Relaxed structures: In0.25Al0.1875Ga0.5625As/Al0.4375Ga0.5625As on GaAs(001)

Each layer is strained to the substrate's lattice, and an alloy is one quasirandom cell.

A superlattice of the two layers (Al15As48Ga26In7), relaxed in r2SCAN:
96
Lattice="7.9917 0 0 0 7.9917 0 0 0 34.5908" pbc="T T T"
Ga 7.973 4.019 0.716
Ga 4.023 4.021 0.758
In 4.03 7.979 0.777
In 7.962 7.977 0.765
As 1.98 4.087 2.118
As 6.024 4.003 2.215
As 1.996 7.89 2.339
As 6.001 0.008 2.449
In 1.97 2.056 3.728
Al 6.021 2.061 3.739
Ga 1.973 5.928 3.732
Al 6.015 5.942 3.733
As 3.995 5.879 5.102
As 4.09 2.106 5.187
As 7.989 5.972 5.202
As 7.9 2.003 5.289
In 4.007 7.968 6.645
Ga 4.005 4.013 6.651
Ga 7.981 4.008 6.659
Ga 7.981 7.966 6.672
As 1.998 3.997 8.05
As 5.991 4.002 8.067
As 1.913 7.991 8.179
As 6.081 7.982 8.2
Ga 1.98 2.048 9.532
Al 6.009 2.045 9.532
Ga 1.98 5.946 9.528
Ga 6.005 5.941 9.523
As 3.997 2.09 10.925
As 4.005 5.908 10.905
As 7.976 5.889 10.938
As 7.987 2.11 10.961
Ga 4.008 4.013 12.434
In 4.015 7.983 12.448
Ga 7.976 4.015 12.472
In 7.965 7.982 12.454
As 2.005 4.083 13.845
As 5.982 3.997 13.925
As 1.997 7.894 14.028
As 5.987 0.011 14.118
In 1.996 2.042 15.442
Al 5.988 2.045 15.436
Ga 2.003 5.942 15.435
Al 5.991 5.956 15.42
As 7.985 5.962 16.849
As 4.003 5.964 16.857
As 4.09 2.021 16.951
As 7.887 2.021 16.951
Ga 4.011 4.017 18.337
Al 7.978 4.017 18.326
Ga 4.011 7.967 18.29
Al 7.978 7.965 18.276
As 1.996 3.997 19.718
As 1.994 7.99 19.686
As 5.999 7.966 19.721
As 5.997 4.018 19.752
Al 2 1.992 21.115
Ga 5.991 1.992 21.124
Ga 2 5.998 21.121
Ga 5.991 5.998 21.163
As 0.004 1.993 22.533
As 3.993 1.994 22.535
As 0.01 6 22.549
As 3.986 5.997 22.551
Ga 0.002 3.995 23.948
Al 0.002 0.004 23.953
Ga 3.996 0.002 23.955
Ga 3.995 3.994 23.953
As 1.997 0.003 25.363
As 5.996 0.003 25.36
As 1.999 3.994 25.373
As 5.995 3.993 25.369
Al 1.998 1.992 26.775
Al 5.994 1.991 26.78
Al 1.997 6.001 26.771
Ga 5.992 6 26.776
As 0.004 1.985 28.187
As 3.994 1.987 28.183
As 0.003 6.007 28.191
As 3.993 6.006 28.188
Al 0.005 0.002 29.624
Ga 3.997 0.002 29.627
Al 0.006 3.994 29.572
Ga 3.995 3.995 29.575
As 5.995 0.011 31.041
As 1.999 3.988 30.983
As 5.996 3.986 30.963
As 2 0.003 31.056
Al 2.008 2.03 32.443
Ga 5.989 2.036 32.434
Ga 2.006 5.958 32.427
Ga 5.988 5.959 32.389
As 0.001 2.083 33.834
As 4.02 5.911 33.816
As 7.971 5.916 33.794
As 4.001 2.091 33.857
